Relaxed structures from a DFT study of the gas-phase ligand exchange Hf(CH3O)4 + Si2H6 → HfH(CH3O)3 + CH3OSiH2SiH3

They can include metastable forms and fragments. Learned potentials proposed many of the starting structures.

A free molecule (1 C, 8 H, 1 O and 2 Si atoms, singlet), relaxed in ωB97X-D3(BJ):
12
pbc="F F F"
C -1.52 -1.663 -0.397
H -1.326 -2.668 -0.8
H -2.23 -1.146 -1.067
H -1.988 -1.768 0.599
O -0.289 -0.965 -0.315
Si -0.23 0.585 0.251
H -1.094 1.473 -0.583
H -0.771 0.649 1.642
Si 1.997 1.257 0.177
H 2.104 2.655 0.678
H 2.51 1.211 -1.218
H 2.837 0.378 1.032

The products' complex (4 C, 18 H, 1 Hf, 4 O and 2 Si atoms, singlet), relaxed in ωB97X-D3(BJ):
29
pbc="F F F"
Hf -0.603 -0.557 0.971
C 2.46 -1.61 1.553
H 3.107 -1.202 0.757
H 2.642 -2.696 1.625
H 2.753 -1.146 2.511
O 1.114 -1.363 1.27
C -1.155 1.623 3.405
H -1.337 2.615 2.953
H -2.037 1.353 4.01
H -0.285 1.707 4.081
O -0.925 0.663 2.42
C -1.212 2.267 -0.415
H -0.371 2.85 -0.006
H -1.443 2.645 -1.426
H -2.097 2.416 0.224
O -0.883 0.895 -0.49
C -0.404 -2.687 -1.453
H -0.604 -3.304 -0.566
H -1.051 -3.011 -2.281
H 0.651 -2.795 -1.748
O -0.687 -1.329 -1.111
Si 1.447 1.032 -2.327
H 1.349 2.494 -2.054
H 2.212 0.852 -3.592
H 2.254 0.438 -1.217
Si -0.619 -0.042 -2.282
H -1.93 -1.832 1.333
H -0.517 -0.994 -3.453
H -1.831 0.718 -2.692
